Relaxed surfaces of ZnIr2Be2 (P4/mbm)

Miller indices refer to the conventional cell with roughly a = 6.2 Å, c = 2.9 Å. A slab's termination, or an adsorbate's site, needn't be the most stable one. Unless it was free, the lattice is the bulk crystal's, which may come from another functional.

A (210) slab (24 Be, 24 Ir and 12 Zn atoms), relaxed in RPBE with the first 35 atoms held:
60
Lattice="2.9187 0 0 0 28.3874 0 0 0 22.8362" pbc="T T F"
Zn 0 27.312 6.005
Be 0 24.272 6.219
Be 0 6.75 6.303
Be 0 20.952 6.27
Be 0 10.248 6.441
Ir 1.459 8.497 6.955
Ir 1.459 22.655 6.962
Zn 0 17.23 7.123
Zn 0 2.921 7.193
Ir 1.459 5.284 7.347
Ir 1.459 19.521 7.342
Ir 1.459 0.593 7.406
Ir 1.459 14.987 7.475
Ir 1.459 25.581 7.469
Ir 1.459 11.358 7.889
Be 0 13.238 8.095
Be 0 23.873 8.4
Be 0 27.344 8.389
Be 0 9.569 8.471
Zn 0 7.097 8.749
Zn 0 21.291 8.749
Be 0 1.078 9.108
Be 0 4.617 9.09
Be 0 15.271 9.108
Be 0 18.811 9.09
Ir 1.459 2.853 9.7
Ir 1.459 17.047 9.7
Ir 1.459 8.985 10.182
Zn 0 11.355 10.168
Ir 1.459 13.725 10.154
Ir 1.459 23.178 10.182
Zn 0 25.549 10.168
Ir 1.459 27.919 10.154
Ir 1.459 5.663 10.636
Ir 1.459 19.857 10.636
Be 0 7.413 11.158
Be 0 21.599 11.233
Be 0 3.888 11.27
Be 0 18.082 11.268
Zn 0 1.43 11.52
Zn 0 15.639 11.538
Be 0 13.128 11.848
Be 0 23.74 11.944
Be 0 27.202 11.922
Be 0 9.442 12.245
Ir 1.459 11.335 12.438
Ir 1.459 7.67 12.815
Ir 1.459 22.106 12.929
Ir 1.459 25.506 12.871
Ir 1.459 3.161 12.995
Ir 1.459 17.418 13.002
Zn 0 5.45 13.235
Zn 0 19.779 13.157
Ir 1.459 0.048 13.324
Ir 1.459 14.206 13.339
Be 0 12.459 13.876
Be 0 1.724 14.05
Be 0 15.936 14.013
Be 0 26.835 14.102
Zn 0 23.772 14.331

A (210) slab with C added as an adsorbate (48 Be, 1 C, 48 Ir and 24 Zn atoms), relaxed in RPBE with the first 70 atoms held:
121
Lattice="5.8374 0 0 0 28.3874 0 0 0 22.8362" pbc="T T F"
Zn 0 27.312 6.005
Zn 2.919 27.312 6.005
Be 0 24.272 6.219
Be 2.919 24.272 6.219
Be 0 6.75 6.303
Be 2.919 6.75 6.303
Be 0 20.952 6.27
Be 2.919 20.952 6.27
Be 0 10.248 6.441
Be 2.919 10.248 6.441
Ir 1.459 8.497 6.955
Ir 4.378 8.497 6.955
Ir 1.459 22.655 6.962
Ir 4.378 22.655 6.962
Zn 0 17.23 7.123
Zn 2.919 17.23 7.123
Zn 0 2.921 7.193
Zn 2.919 2.921 7.193
Ir 1.459 5.284 7.347
Ir 4.378 5.284 7.347
Ir 1.459 19.521 7.342
Ir 4.378 19.521 7.342
Ir 1.459 0.593 7.406
Ir 4.378 0.593 7.406
Ir 1.459 14.987 7.475
Ir 4.378 14.987 7.475
Ir 1.459 25.581 7.469
Ir 4.378 25.581 7.469
Ir 1.459 11.358 7.889
Ir 4.378 11.358 7.889
Be 0 13.238 8.095
Be 2.919 13.238 8.095
Be 0 23.873 8.4
Be 2.919 23.873 8.4
Be 0 27.344 8.389
Be 2.919 27.344 8.389
Be 0 9.569 8.471
Be 2.919 9.569 8.471
Zn 0 7.097 8.749
Zn 2.919 7.097 8.749
Zn 0 21.291 8.749
Zn 2.919 21.291 8.749
Be 0 1.078 9.108
Be 2.919 1.078 9.108
Be 0 4.617 9.09
Be 2.919 4.617 9.09
Be 0 15.271 9.108
Be 2.919 15.271 9.108
Be 0 18.811 9.09
Be 2.919 18.811 9.09
Ir 1.459 2.853 9.7
Ir 4.378 2.853 9.7
Ir 1.459 17.047 9.7
Ir 4.378 17.047 9.7
Ir 1.459 8.985 10.182
Ir 4.378 8.985 10.182
Zn 0 11.355 10.168
Zn 2.919 11.355 10.168
Ir 1.459 13.725 10.154
Ir 4.378 13.725 10.154
Ir 1.459 23.178 10.182
Ir 4.378 23.178 10.182
Zn 0 25.549 10.168
Zn 2.919 25.549 10.168
Ir 1.459 27.919 10.154
Ir 4.378 27.919 10.154
Ir 1.459 5.663 10.636
Ir 4.378 5.663 10.636
Ir 1.459 19.857 10.636
Ir 4.378 19.857 10.636
Be 0.01 7.416 11.165
Be 2.909 7.416 11.165
Be 2.919 18.112 11.249
Be 5.837 18.112 11.249
Be 0.001 21.609 11.243
Be 2.918 21.609 11.243
Be 2.921 3.893 11.265
Be 5.835 3.893 11.265
Zn 0 1.426 11.511
Zn 2.918 1.426 11.511
Zn 0.004 15.687 11.516
Zn 2.915 15.687 11.516
Be 0.014 13.203 11.878
Be 2.904 13.203 11.878
Be 0.001 23.761 11.946
Be 2.917 23.761 11.946
Be 2.92 27.2 11.924
Be 5.836 27.2 11.924
Be 3.083 9.532 12.178
Be 5.673 9.532 12.178
Ir 4.378 11.536 12.548
Ir 4.378 7.594 12.82
Ir 1.459 11.394 12.813
Ir 1.459 7.802 12.876
Ir 1.459 22.141 12.938
Ir 4.378 22.141 12.936
Ir 1.459 25.52 12.886
Ir 4.378 25.52 12.882
Ir 4.378 3.147 12.98
Ir 1.459 3.154 12.982
Ir 1.459 17.502 12.976
Ir 4.378 17.489 12.972
Zn 0.022 5.435 13.241
Zn 2.897 5.435 13.241
Zn 2.92 19.83 13.176
Zn 5.836 19.83 13.176
Ir 1.459 0.064 13.319
Ir 4.378 0.064 13.324
Ir 1.459 14.377 13.334
C 1.459 9.591 13.369
Ir 4.378 14.407 13.352
Be 2.956 12.727 14.002
Be 5.8 12.727 14.002
Be 0.004 1.732 14.064
Be 2.914 1.732 14.064
Be 0.01 16.085 14.061
Be 2.909 16.085 14.061
Be 0 26.853 14.111
Be 2.919 26.853 14.111
Zn 0 23.798 14.348
Zn 2.918 23.798 14.348

A (210) slab with C added as an adsorbate (48 Be, 1 C, 48 Ir and 24 Zn atoms), relaxed in RPBE with the first 70 atoms held:
121
Lattice="5.8374 0 0 0 28.3874 0 0 0 22.8362" pbc="T T F"
Zn 0 27.312 6.005
Zn 2.919 27.312 6.005
Be 0 24.272 6.219
Be 2.919 24.272 6.219
Be 0 6.75 6.303
Be 2.919 6.75 6.303
Be 0 20.952 6.27
Be 2.919 20.952 6.27
Be 0 10.248 6.441
Be 2.919 10.248 6.441
Ir 1.459 8.497 6.955
Ir 4.378 8.497 6.955
Ir 1.459 22.655 6.962
Ir 4.378 22.655 6.962
Zn 0 17.23 7.123
Zn 2.919 17.23 7.123
Zn 0 2.921 7.193
Zn 2.919 2.921 7.193
Ir 1.459 5.284 7.347
Ir 4.378 5.284 7.347
Ir 1.459 19.521 7.342
Ir 4.378 19.521 7.342
Ir 1.459 0.593 7.406
Ir 4.378 0.593 7.406
Ir 1.459 14.987 7.475
Ir 4.378 14.987 7.475
Ir 1.459 25.581 7.469
Ir 4.378 25.581 7.469
Ir 1.459 11.358 7.889
Ir 4.378 11.358 7.889
Be 0 13.238 8.095
Be 2.919 13.238 8.095
Be 0 23.873 8.4
Be 2.919 23.873 8.4
Be 0 27.344 8.389
Be 2.919 27.344 8.389
Be 0 9.569 8.471
Be 2.919 9.569 8.471
Zn 0 7.097 8.749
Zn 2.919 7.097 8.749
Zn 0 21.291 8.749
Zn 2.919 21.291 8.749
Be 0 1.078 9.108
Be 2.919 1.078 9.108
Be 0 4.617 9.09
Be 2.919 4.617 9.09
Be 0 15.271 9.108
Be 2.919 15.271 9.108
Be 0 18.811 9.09
Be 2.919 18.811 9.09
Ir 1.459 2.853 9.7
Ir 4.378 2.853 9.7
Ir 1.459 17.047 9.7
Ir 4.378 17.047 9.7
Ir 1.459 8.985 10.182
Ir 4.378 8.985 10.182
Zn 0 11.355 10.168
Zn 2.919 11.355 10.168
Ir 1.459 13.725 10.154
Ir 4.378 13.725 10.154
Ir 1.459 23.178 10.182
Ir 4.378 23.178 10.182
Zn 0 25.549 10.168
Zn 2.919 25.549 10.168
Ir 1.459 27.919 10.154
Ir 4.378 27.919 10.154
Ir 1.459 5.663 10.636
Ir 4.378 5.663 10.636
Ir 1.459 19.857 10.636
Ir 4.378 19.857 10.636
Be 0 7.411 11.143
Be 2.919 7.414 11.069
Be 0 21.602 11.238
Be 2.919 21.602 11.238
Be 0 3.856 11.256
Be 2.919 3.876 11.264
Be 0 18.09 11.269
Be 2.919 18.09 11.268
Zn 0 1.407 11.511
Zn 2.919 1.407 11.508
Zn 0 15.654 11.54
Zn 2.919 15.654 11.54
Be 0 13.181 11.854
Be 2.919 13.187 11.853
Be 0 23.743 11.948
Be 2.919 23.743 11.948
Be 0 27.178 11.924
Be 2.919 27.179 11.924
Be 0 9.533 12.181
Be 2.919 9.477 12.271
Ir 1.465 11.413 12.412
Ir 4.373 11.413 12.412
Ir 1.435 7.656 12.926
Ir 4.402 7.656 12.927
Ir 1.459 22.113 12.932
Ir 4.378 22.113 12.932
Ir 1.459 25.494 12.888
Ir 4.378 25.494 12.888
Ir 1.466 3.113 12.984
Ir 4.371 3.113 12.984
Ir 1.46 17.435 13.004
Ir 4.377 17.435 13.004
Zn 0 5.328 13.18
Zn 2.919 5.408 13.22
Zn 0 19.792 13.169
Zn 2.919 19.793 13.168
Ir 1.459 0.035 13.319
Ir 4.378 0.035 13.319
Ir 1.458 14.256 13.362
Ir 4.379 14.256 13.362
Be 0 12.499 13.878
Be 2.919 12.506 13.884
Be 0 15.978 14.045
Be 2.919 15.975 14.045
Be 0 1.7 14.067
Be 2.919 1.694 14.075
C 0 7.942 14.095
Be 0 26.829 14.113
Be 2.919 26.828 14.112
Zn 0 23.764 14.347
Zn 2.919 23.764 14.348

A (210) slab (48 Be, 48 Ir and 24 Zn atoms), relaxed in RPBE with the first 70 atoms held:
120
Lattice="5.8374 0 0 0 28.3874 0 0 0 22.8362" pbc="T T F"
Zn 0 27.312 6.005
Zn 2.919 27.312 6.005
Be 0 24.272 6.219
Be 2.919 24.272 6.219
Be 0 6.75 6.303
Be 2.919 6.75 6.303
Be 0 20.952 6.27
Be 2.919 20.952 6.27
Be 0 10.248 6.441
Be 2.919 10.248 6.441
Ir 1.459 8.497 6.955
Ir 4.378 8.497 6.955
Ir 1.459 22.655 6.962
Ir 4.378 22.655 6.962
Zn 0 17.23 7.123
Zn 2.919 17.23 7.123
Zn 0 2.921 7.193
Zn 2.919 2.921 7.193
Ir 1.459 5.284 7.347
Ir 4.378 5.284 7.347
Ir 1.459 19.521 7.342
Ir 4.378 19.521 7.342
Ir 1.459 0.593 7.406
Ir 4.378 0.593 7.406
Ir 1.459 14.987 7.475
Ir 4.378 14.987 7.475
Ir 1.459 25.581 7.469
Ir 4.378 25.581 7.469
Ir 1.459 11.358 7.889
Ir 4.378 11.358 7.889
Be 0 13.238 8.095
Be 2.919 13.238 8.095
Be 0 23.873 8.4
Be 2.919 23.873 8.4
Be 0 27.344 8.389
Be 2.919 27.344 8.389
Be 0 9.569 8.471
Be 2.919 9.569 8.471
Zn 0 7.097 8.749
Zn 2.919 7.097 8.749
Zn 0 21.291 8.749
Zn 2.919 21.291 8.749
Be 0 1.078 9.108
Be 2.919 1.078 9.108
Be 0 4.617 9.09
Be 2.919 4.617 9.09
Be 0 15.271 9.108
Be 2.919 15.271 9.108
Be 0 18.811 9.09
Be 2.919 18.811 9.09
Ir 1.459 2.853 9.7
Ir 4.378 2.853 9.7
Ir 1.459 17.047 9.7
Ir 4.378 17.047 9.7
Ir 1.459 8.985 10.182
Ir 4.378 8.985 10.182
Zn 0 11.355 10.168
Zn 2.919 11.355 10.168
Ir 1.459 13.725 10.154
Ir 4.378 13.725 10.154
Ir 1.459 23.178 10.182
Ir 4.378 23.178 10.182
Zn 0 25.549 10.168
Zn 2.919 25.549 10.168
Ir 1.459 27.919 10.154
Ir 4.378 27.919 10.154
Ir 1.459 5.663 10.636
Ir 4.378 5.663 10.636
Ir 1.459 19.857 10.636
Ir 4.378 19.857 10.636
Be 0 7.415 11.162
Be 2.919 7.415 11.162
Be 0 21.602 11.239
Be 2.918 21.602 11.239
Be -0.001 3.89 11.27
Be 2.919 3.89 11.27
Be 0 18.086 11.268
Be 2.919 18.086 11.268
Zn 0 1.429 11.515
Zn 2.919 1.429 11.515
Zn 0.001 15.634 11.534
Zn 2.918 15.634 11.534
Be 0 13.119 11.848
Be 2.919 13.119 11.848
Be 0 23.744 11.946
Be 2.919 23.744 11.946
Be 0 27.194 11.921
Be 2.919 27.194 11.921
Be 0 9.446 12.23
Be 2.918 9.446 12.23
Ir 4.378 11.339 12.448
Ir 1.459 11.338 12.451
Ir 1.459 7.678 12.814
Ir 4.378 7.679 12.814
Ir 1.459 22.111 12.934
Ir 4.378 22.111 12.934
Ir 1.459 25.506 12.877
Ir 4.378 25.507 12.878
Ir 1.459 3.156 12.988
Ir 4.378 3.154 12.988
Ir 1.459 17.412 12.995
Ir 4.378 17.412 12.995
Zn -0.001 5.453 13.235
Zn 2.919 5.453 13.235
Zn 0 19.782 13.162
Zn 2.919 19.782 13.162
Ir 1.459 0.052 13.318
Ir 4.378 0.053 13.319
Ir 1.459 14.213 13.339
Ir 4.378 14.213 13.338
Be 0 12.464 13.883
Be 2.919 12.464 13.883
Be 0 15.938 14.022
Be 2.919 15.938 14.022
Be 0.001 1.724 14.056
Be 2.918 1.724 14.056
Be 0 26.84 14.105
Be 2.919 26.84 14.105
Zn 0 23.775 14.338
Zn 2.919 23.775 14.338
